Relaxed structures: R-3m RbTmO2(10-11) on Pnma YScO3(100)

4 cells of RbTmO2(10-11) on 2 of YScO3(100), with [2-31-1] along [010]; the film is strained by +1.0% and −4.9% in the plane and +0.4% along its normal. The learned potential PET-MAD placed the film on the substrate, for up to three pairs of terminations. DFT then relaxed up to 6 Å on each side of the interface, with the rest of the substrate held and the rest of the film rigid, and the same atoms of each slab alone.

The interface (140 O, 28 Rb, 28 Sc, 28 Tm and 28 Y atoms), relaxed in r2SCAN+rVV10:
252
Lattice="0 7.8883 0 -10.8338 0 0 0 0 56" pbc="T T F"
O -7.402 0.138 7.302
O -1.985 0.138 7.302
O -7.402 3.809 7.3
O -1.985 3.809 7.3
O -10.26 1.974 7.748
O -4.843 1.974 7.748
Y -8.038 5.918 7.974
Y -2.621 5.918 7.974
Sc -5.586 0.116 8.158
Sc -0.169 0.116 8.158
Sc -5.587 3.831 8.157
Sc -0.17 3.831 8.157
Y -8.18 1.975 8.312
Y -2.763 1.975 8.312
O -5.923 5.918 8.311
O -0.506 5.918 8.311
O -9.261 4.487 9.257
O -3.844 4.487 9.257
O -9.26 7.346 9.257
O -3.843 7.346 9.257
O -6.433 0.506 9.906
O -1.016 0.506 9.906
O -6.435 3.435 9.904
O -1.018 3.435 9.904
O -8.845 1.973 10.579
O -3.428 1.973 10.579
Y -10.686 5.917 10.572
Y -5.269 5.917 10.572
Sc -8.161 0.02 10.941
Sc -2.744 0.02 10.941
Sc -8.161 3.925 10.942
Sc -2.744 3.925 10.942
O -7.448 5.917 11.189
O -2.031 5.917 11.189
Y -5.531 1.973 11.332
Y -0.114 1.973 11.332
O -9.79 4.484 12.087
O -4.373 4.484 12.087
O -9.788 7.349 12.087
O -4.371 7.349 12.087
O -7.1 0.532 12.698
O -1.683 0.532 12.698
O -7.1 3.413 12.698
O -1.683 3.413 12.698
Y -8.228 5.916 13.436
Y -2.811 5.916 13.436
O -10.132 1.972 13.474
O -4.715 1.972 13.474
Sc -5.417 0 13.8
Sc 0 0 13.8
Sc -5.417 3.944 13.8
Sc 0 3.944 13.8
O -6.119 5.916 14.126
O -0.702 5.916 14.126
Y -8.023 1.972 14.164
Y -2.606 1.972 14.164
O -9.151 4.476 14.902
O -3.734 4.476 14.902
O -9.151 7.357 14.902
O -3.734 7.357 14.902
O -6.442 0.532 15.556
O -1.025 0.532 15.556
O -6.442 3.413 15.556
O -1.025 3.413 15.556
O -8.827 1.972 16.331
O -3.41 1.972 16.331
Y -10.731 5.916 16.294
Y -5.314 5.916 16.294
Sc -8.125 0 16.657
Sc -2.708 0 16.657
Sc -8.125 3.944 16.657
Sc -2.708 3.944 16.657
Y -5.519 1.972 17.021
Y -0.103 1.972 17.021
O -7.423 5.916 16.983
O -2.006 5.916 16.983
O -9.809 4.476 17.759
O -4.392 4.476 17.759
O -9.809 7.357 17.759
O -4.392 7.357 17.759
O -7.1 0.532 18.413
O -1.683 0.532 18.413
O -7.1 3.413 18.413
O -1.683 3.413 18.413
O -10.132 1.972 19.189
O -4.715 1.972 19.189
Y -8.228 5.916 19.151
Y -2.811 5.916 19.151
Sc -5.417 0 19.515
Sc 0 0 19.515
Sc -5.417 3.944 19.515
Sc 0 3.944 19.515
O -6.119 5.916 19.841
O -0.702 5.916 19.841
Y -8.023 1.972 19.878
Y -2.606 1.972 19.878
O -9.151 4.476 20.616
O -3.734 4.476 20.616
O -9.151 7.357 20.616
O -3.734 7.357 20.616
O -6.463 0.443 21.239
O -1.043 0.645 21.25
O -6.478 3.314 21.215
O -1.015 3.541 21.292
Y -10.712 5.784 21.972
Y -5.321 6.049 21.983
O -8.83 1.929 22.127
O -3.366 2.032 22.106
Sc -8.123 7.825 22.345
Sc -2.67 0.03 22.396
Sc -8.084 3.921 22.398
Sc -2.695 4.001 22.395
Y -5.537 1.846 22.73
O -7.414 5.873 22.745
Y -0.128 2.142 22.782
O -1.948 5.965 22.755
O -9.869 4.321 23.429
O -9.745 7.175 23.442
O -4.476 7.575 23.364
O -4.296 4.71 23.456
O -7.066 0.5 24.034
O -6.956 3.386 24.058
O -1.654 0.485 24.183
O -1.695 3.47 24.223
O -4.87 2.076 24.915
O -10.333 1.89 24.97
Sc -5.256 4.137 25.005
Y -8.251 5.858 24.986
Y -2.643 5.943 24.974
Sc -10.711 7.736 24.991
Sc -5.449 7.837 25.32
Y -8.143 1.858 25.361
Y -2.894 1.921 25.533
Sc -10.809 3.899 25.484
O -6.159 5.894 25.584
O -0.542 5.982 25.819
O -8.877 3.962 25.941
O -3.598 7.568 26.047
O -9.044 7.768 26.198
O -3.618 4.338 26.29
O -6.454 0.834 26.952
Rb -0.699 0.907 27.441
Rb -6.808 3.971 27.437
O -0.601 3.655 27.459
O -3.17 1.852 27.758
O -8.433 5.731 28.06
Tm -2.609 3.864 28.391
Tm -10.544 5.609 28.425
Rb -4.577 6.465 28.44
Tm -8.075 7.763 28.373
Tm -5.192 1.809 28.604
O -1.833 5.757 29.186
O -10.095 7.691 29.23
O -7.32 1.876 29.345
O -4.701 3.776 29.287
Rb -10.009 2.509 29.795
Rb -2.143 0.408 30.056
Rb -7.364 4.558 30.239
O -4.748 1.106 30.527
O -2.075 3.164 30.487
O -10.186 5.094 30.526
O -7.504 7.163 30.489
Tm -1.439 5.118 31.342
Tm -6.845 1.144 31.381
Tm -4.131 3.194 31.402
Tm -9.566 7.103 31.362
O -8.954 1.177 32.194
O -6.195 3.128 32.231
O -3.505 5.116 32.205
O -0.804 7.084 32.194
Rb -0.868 1.877 32.843
Rb -8.993 3.85 32.843
Rb -6.285 5.822 32.843
Rb -3.576 7.794 32.843
O -6.337 0.495 33.487
O -3.628 2.467 33.487
O -0.92 4.44 33.487
O -9.045 6.412 33.487
Tm -8.454 0.564 34.304
Tm -5.745 2.536 34.304
Tm -3.037 4.508 34.304
Tm -0.328 6.48 34.304
O -10.568 0.632 35.121
O -7.86 2.604 35.121
O -5.151 4.577 35.121
O -2.443 6.548 35.121
Rb -2.497 1.226 35.768
Rb -10.623 3.198 35.768
Rb -7.914 5.17 35.768
Rb -5.206 7.142 35.768
O -5.258 1.816 36.412
O -2.55 3.788 36.412
O -10.675 5.76 36.412
O -7.967 7.732 36.412
Tm -7.375 1.884 37.229
Tm -4.667 3.857 37.229
Tm -1.958 5.829 37.229
Tm -10.083 7.801 37.229
O -9.49 1.953 38.046
O -6.781 3.925 38.046
O -4.073 5.897 38.046
O -1.364 7.869 38.046
Rb -4.127 0.574 38.693
Rb -1.419 2.546 38.693
Rb -9.544 4.518 38.693
Rb -6.836 6.49 38.693
O -6.888 1.164 39.337
O -4.179 3.136 39.337
O -1.471 5.108 39.337
O -9.596 7.08 39.337
Tm -9.005 1.233 40.154
Tm -6.296 3.205 40.154
Tm -3.588 5.177 40.154
Tm -0.879 7.149 40.154
O -0.285 1.301 40.971
O -8.411 3.273 40.971
O -5.702 5.245 40.971
O -2.994 7.217 40.971
Rb -3.048 1.894 41.618
Rb -0.34 3.866 41.618
Rb -8.465 5.838 41.618
Rb -5.757 7.811 41.618
O -8.509 0.611 42.314
O -5.8 2.58 42.304
O -3.092 4.555 42.314
O -0.383 6.524 42.304
Tm -10.621 0.633 43.14
Tm -7.895 2.608 43.142
Tm -5.204 4.577 43.14
Tm -2.478 6.552 43.142
O -1.924 0.711 43.976
O -10.024 2.668 43.958
O -7.341 4.655 43.976
O -4.607 6.612 43.958
Rb -4.728 1.359 44.866
Rb -2.032 3.331 44.875
Rb -10.145 5.303 44.866
Rb -7.449 7.275 44.875
O -10.171 0.033 45.286
O -7.396 2.023 45.316
O -4.754 3.977 45.286
O -1.98 5.967 45.316
Tm -9.568 2.059 46.024
Tm -4.151 6.003 46.024
Tm -1.503 0.174 46.086
Tm -6.92 4.118 46.086
O -0.695 2.02 46.969
O -8.897 3.905 47.002
O -6.112 5.964 46.969
O -3.48 7.849 47.002
Rb -5.659 0.172 48.509
Rb -0.242 4.116 48.509

The strained slab of R-3m RbTmO2(10-11) alone (56 O, 28 Rb and 28 Tm atoms), relaxed in r2SCAN+rVV10:
112
Lattice="0 7.8883 0 -10.8338 0 0 0 0 35.84" pbc="T T F"
Rb -6.366 5.604 6.946
Rb -0.896 1.586 7.029
O -8.577 5.893 8.35
O -3.147 1.925 8.371
O -0.518 3.815 8.389
O -5.949 7.772 8.376
Tm -5.118 1.705 9.237
Tm -10.538 5.65 9.235
Tm -2.469 3.764 9.296
Tm -7.893 7.719 9.297
O -7.267 1.829 9.998
O -4.625 3.781 9.96
O -1.849 5.769 9.993
O -10.049 7.73 9.962
Rb -1.88 0.503 10.437
Rb -9.982 2.49 10.412
Rb -7.293 4.454 10.406
Rb -4.565 6.432 10.384
O -4.702 1.176 11.273
O -2.021 3.162 11.292
O -10.118 5.122 11.271
O -7.439 7.106 11.288
Tm -6.819 1.222 12.102
Tm -4.128 3.193 12.1
Tm -1.403 5.166 12.102
Tm -9.544 7.136 12.101
O -8.909 1.214 12.901
O -6.201 3.188 12.908
O -3.492 5.159 12.899
O -0.784 7.131 12.909
Rb -0.846 1.925 13.551
Rb -8.971 3.897 13.551
Rb -6.262 5.869 13.551
Rb -3.554 7.841 13.551
O -6.315 0.543 14.195
O -3.606 2.515 14.195
O -0.898 4.487 14.195
O -9.023 6.459 14.195
Tm -8.431 0.611 15.012
Tm -5.723 2.583 15.012
Tm -3.015 4.556 15.012
Tm -0.306 6.528 15.012
O -10.546 0.68 15.829
O -7.838 2.652 15.829
O -5.129 4.624 15.829
O -2.421 6.596 15.829
Rb -2.475 1.273 16.476
Rb -10.601 3.245 16.476
Rb -7.892 5.217 16.476
Rb -5.184 7.189 16.476
O -5.236 1.863 17.12
O -2.527 3.835 17.12
O -10.653 5.807 17.12
O -7.944 7.779 17.12
Tm -7.353 1.932 17.937
Tm -4.644 3.904 17.937
Tm -1.936 5.876 17.937
Tm -10.061 7.848 17.937
O -1.342 0.028 18.754
O -9.467 2 18.754
O -6.759 3.972 18.754
O -4.05 5.944 18.754
Rb -4.105 0.621 19.401
Rb -1.397 2.593 19.401
Rb -9.522 4.565 19.401
Rb -6.813 6.537 19.401
O -6.866 1.211 20.046
O -4.157 3.183 20.046
O -1.449 5.155 20.046
O -9.574 7.128 20.046
Tm -8.982 1.28 20.862
Tm -6.274 3.252 20.862
Tm -3.566 5.224 20.862
Tm -0.857 7.196 20.862
O -0.263 1.348 21.679
O -8.389 3.32 21.679
O -5.68 5.292 21.679
O -2.972 7.264 21.679
Rb -3.026 1.942 22.326
Rb -0.318 3.914 22.326
Rb -8.443 5.886 22.326
Rb -5.735 7.858 22.326
O -8.487 0.658 23.022
O -5.778 2.627 23.012
O -3.07 4.602 23.022
O -0.361 6.571 23.012
Tm -10.598 0.681 23.848
Tm -7.873 2.655 23.85
Tm -5.181 4.625 23.848
Tm -2.456 6.6 23.85
O -1.902 0.758 24.684
O -10.002 2.715 24.666
O -7.319 4.702 24.684
O -4.585 6.659 24.666
Rb -4.706 1.406 25.574
Rb -2.01 3.378 25.583
Rb -10.123 5.35 25.574
Rb -7.427 7.322 25.583
O -10.149 0.08 25.994
O -7.374 2.07 26.024
O -4.732 4.024 25.994
O -1.957 6.014 26.024
Tm -9.546 2.106 26.732
Tm -4.129 6.05 26.732
Tm -1.481 0.222 26.794
Tm -6.898 4.166 26.794
O -3.458 0.008 27.71
O -0.673 2.068 27.677
O -8.875 3.952 27.71
O -6.09 6.012 27.677
Rb -5.637 0.22 29.217
Rb -0.22 4.164 29.217
